Relaxed crystal structures

Fe(IO3)3 (P63), relaxed in r2SCAN:
{"group": "P6_3", "cell": {"a": 9.276, "c": 5.25}, "sites": [["Fe", "2b", "1/3", "2/3", 0], ["I", "6c", 0.0215, 0.3362, 0.3618], ["O", "6c", 0.0502, 0.2229, 0.1107], ["O", "6c", 0.1271, 0.5466, 0.2166], ["O", "6c", 0.1887, 0.7116, 0.7702]]}

K2FeO4 (Pnma), relaxed in r2SCAN:
{"group": "Pnma", "cell": {"a": 7.643, "b": 5.791, "c": 10.265}, "sites": [["Fe", "4c", 0.231, 0.25, 0.4226], ["K", "4c", 0.662, 0.25, 0.4107], ["K", "4c", 0.9838, 0.25, 0.6954], ["O", "4c", 0.0178, 0.25, 0.4139], ["O", "4c", 0.2975, 0.25, 0.5747], ["O", "8d", 0.3099, 0.0194, 0.3512]]}

FeAsO4 (P3121), relaxed in r2SCAN:
{"group": "P3_121", "cell": {"a": 5.152, "c": 11.583}, "sites": [["Fe", "3a", 0.4509, 0, "1/3"], ["As", "3b", 0.448, 0, "5/6"], ["O", "6c", 0.4074, 0.3165, 0.3865], ["O", "6c", 0.3999, 0.287, 0.874]]}

Na2FeIO6 (P21/c), relaxed in r2SCAN:
{"group": "P2_1/n", "cell": {"a": 5.341, "b": 5.39, "c": 7.58, "beta": 89.97}, "sites": [["Fe", "2c", 0, 0.5, 0], ["I", "2b", 0.5, 0, 0], ["Na", "4e", 0.993, 0.035, 0.2497], ["O", "4e", 0.0757, 0.484, 0.2578], ["O", "4e", 0.6983, 0.2827, 0.0393], ["O", "4e", 0.2174, 0.2021, 0.9612]]}

Na2FeIO6 (P21/c), relaxed in r2SCAN+U:
{"group": "P2_1/n", "cell": {"a": 5.339, "b": 5.39, "c": 7.592, "beta": 89.95}, "sites": [["Fe", "2c", 0, 0.5, 0], ["I", "2b", 0.5, 0, 0], ["Na", "4e", 0.9925, 0.0359, 0.2496], ["O", "4e", 0.0783, 0.4824, 0.2592], ["O", "4e", 0.6972, 0.2824, 0.0406], ["O", "4e", 0.2175, 0.2011, 0.9606]]}

K2FeIO6 (Fm-3m), relaxed in r2SCAN:
{"group": "Fm-3m", "cell": {"a": 7.839}, "sites": [["Fe", "4a", 0, 0, 0], ["I", "4b", 0.5, 0.5, 0.5], ["K", "8c", 0.25, 0.25, 0.25], ["O", "24e", 0.2588, 0, 0]]}

Ag2FeIO6 (P21/c), relaxed in r2SCAN:
{"group": "P2_1/n", "cell": {"a": 5.453, "b": 5.482, "c": 7.691, "beta": 89.98}, "sites": [["Fe", "2c", 0, 0.5, 0], ["I", "2b", 0.5, 0, 0], ["Ag", "4e", 0.9963, 0.0116, 0.2492], ["O", "4e", 0.0773, 0.4913, 0.2589], ["O", "4e", 0.7154, 0.2659, 0.04], ["O", "4e", 0.2358, 0.2195, 0.9603]]}

Cr(IO3)3 (P63), relaxed in r2SCAN:
{"group": "P6_3", "cell": {"a": 9.152, "c": 5.268}, "sites": [["Cr", "2b", "1/3", "2/3", 0], ["I", "6c", 0.0212, 0.3347, 0.3577], ["O", "6c", 0.0461, 0.2193, 0.1042], ["O", "6c", 0.1263, 0.5476, 0.2088], ["O", "6c", 0.1924, 0.7138, 0.7695]]}

RuIO6 (R-3), relaxed in r2SCAN:
{"group": "R-3", "cell": {"a": 4.886, "c": 13.025}, "sites": [["Ru", "3a", 0, 0, 0], ["I", "3b", 0, 0, 0.5], ["O", "18f", 0.3117, 0.3389, 0.0841]]}

Ba2FeO4 (P21/c), relaxed in r2SCAN:
{"group": "P2_1/n", "cell": {"a": 6.118, "b": 7.665, "c": 10.1, "beta": 93.72}, "sites": [["Ba", "4e", 0.2561, 0.3471, 0.5797], ["Ba", "4e", 0.277, 0.9937, 0.304], ["Fe", "4e", 0.2428, 0.7778, 0.5834], ["O", "4e", 0.2885, 0.0039, 0.6044], ["O", "4e", -0.0062, 0.7418, 0.6596], ["O", "4e", 0.5034, 0.6884, 0.6319], ["O", "4e", 0.1888, 0.6638, 0.4291]]}

Na2FeIO6 (R-3), relaxed in r2SCAN:
{"group": "R-3", "cell": {"a": 5.385, "c": 13.151}, "sites": [["Na", "6c", 0, 0, 0.2512], ["Fe", "3a", 0, 0, 0], ["I", "3b", 0, 0, 0.5], ["O", "18f", 0.0128, 0.436, 0.2483]]}

K2FeIO6 (R-3m), relaxed in r2SCAN:
{"group": "R-3m", "cell": {"a": 5.734, "c": 28.08}, "sites": [["K", "6c", 0, 0, 0.13], ["K", "6c", 0, 0, 0.2773], ["I", "3a", 0, 0, 0], ["I", "3b", 0, 0, 0.5], ["Fe", "6c", 0, 0, 0.4028], ["O", "18h", 0.1472, 0.8528, 0.458], ["O", "18h", 0.1761, 0.8239, 0.6283]]}

Na2FeIO6 (R3), relaxed in r2SCAN:
{"group": "R3", "cell": {"a": 5.234, "c": 15.604}, "sites": [["Fe", "3a", 0, 0, 0.162], ["I", "3a", 0, 0, 0.8441], ["Na", "3a", 0, 0, 0.3618], ["Na", "3a", 0, 0, 0.6423], ["O", "9b", 0.3437, 0.0612, 0.2428], ["O", "9b", 0.3635, 0.3056, 0.1039]]}

Na2FeIO6 (P-31c), relaxed in r2SCAN:
{"group": "P-31c", "cell": {"a": 5.215, "c": 10.486}, "sites": [["I", "2a", 0, 0, 0.25], ["Fe", "2c", "1/3", "2/3", 0.25], ["Na", "4f", "1/3", "2/3", 0.9597], ["O", "12i", 0.2762, 0.3157, 0.1468]]}
